Relaxed point defects in YPtAs (P63/mmc)

Each is one defect in a periodic cell, named by the atoms that it adds and removes. Nearby atoms may have rearranged, and its site needn't be the most stable one. Unless it was free, the lattice is the bulk crystal's, which may come from another functional.

One Y vacancy (As28Pt28Y27), relaxed in r2SCAN:
83
Lattice="-8.5361 -7.3925 0 10.6702 -3.6963 0 0 0 15.3566" pbc="T T T"
Y -4.295 -7.395 0.012
Y 0.016 -7.415 0.012
Y -2.122 -3.671 0.012
As 0.027 -9.875 1.781
As -6.432 -6.175 1.781
As -2.134 -6.16 1.806
As 6.378 -6.188 1.786
As 2.122 -6.126 1.786
As 4.304 -2.471 1.786
As 0.003 -2.431 1.781
Pt 2.134 -8.586 2.035
Pt 4.268 -4.928 2.038
Pt 8.503 -4.948 2.035
Pt 2.167 -1.251 2.035
Pt -2.103 -8.626 2.095
Pt -4.285 -4.954 2.095
Pt -0.014 -4.901 2.095
Y 0 0 3.737
Y -4.287 -7.407 3.823
Y 0.022 -7.402 3.823
Y 4.241 -7.405 3.817
Y -2.137 -3.672 3.823
Y 2.136 -3.667 3.817
Y 6.426 -3.713 3.817
Pt -2.13 -8.624 5.626
Pt -4.269 -4.932 5.626
Pt -0.003 -4.926 5.626
Pt 4.268 -4.928 5.629
Pt 2.133 -8.621 5.65
Pt 8.533 -4.931 5.65
Pt 2.138 -1.233 5.65
As 0.004 -9.861 5.864
As -6.408 -6.162 5.864
As -2.134 -6.16 5.864
As 2.133 -6.156 5.862
As 6.399 -6.163 5.862
As 0.001 -2.459 5.864
As 4.272 -2.466 5.862
Y -4.262 -7.395 7.677
Y -0.001 -7.386 7.677
Y 4.273 -7.388 7.68
Y -2.139 -3.7 7.677
Y 2.135 -3.703 7.68
Y 6.396 -3.694 7.68
Y 0 0 7.678
As -2.138 -8.623 9.495
As 2.133 -8.63 9.493
As -4.265 -4.925 9.495
As 0.001 -4.933 9.495
As 4.268 -4.928 9.493
As 8.542 -4.927 9.493
As 2.13 -1.228 9.493
Pt -0.004 -9.856 9.706
Pt -6.399 -6.157 9.706
Pt -2.134 -6.16 9.727
Pt 2.137 -6.163 9.73
Pt 6.403 -6.157 9.73
Pt 0.001 -2.468 9.706
Pt 4.264 -2.465 9.73
Y -4.292 -7.376 11.539
Y -0.002 -7.422 11.539
Y 4.271 -7.416 11.534
Y -2.107 -3.684 11.539
Y 2.112 -3.687 11.534
Y 6.421 -3.682 11.534
Y 0 0 11.62
Pt -0.033 -9.838 13.321
Pt -2.134 -6.16 13.319
Pt 2.148 -6.188 13.261
Pt -6.369 -6.141 13.321
Pt 6.419 -6.135 13.261
Pt 0 -2.502 13.321
Pt 4.237 -2.463 13.261
As 2.131 -8.657 13.576
As -2.17 -8.618 13.57
As 0.012 -4.963 13.57
As -4.244 -4.901 13.57
As 4.268 -4.928 13.551
As 8.566 -4.914 13.576
As 2.107 -1.213 13.576
Y 4.256 -7.417 15.344
Y 2.118 -3.674 15.344
Y 6.429 -3.694 15.344
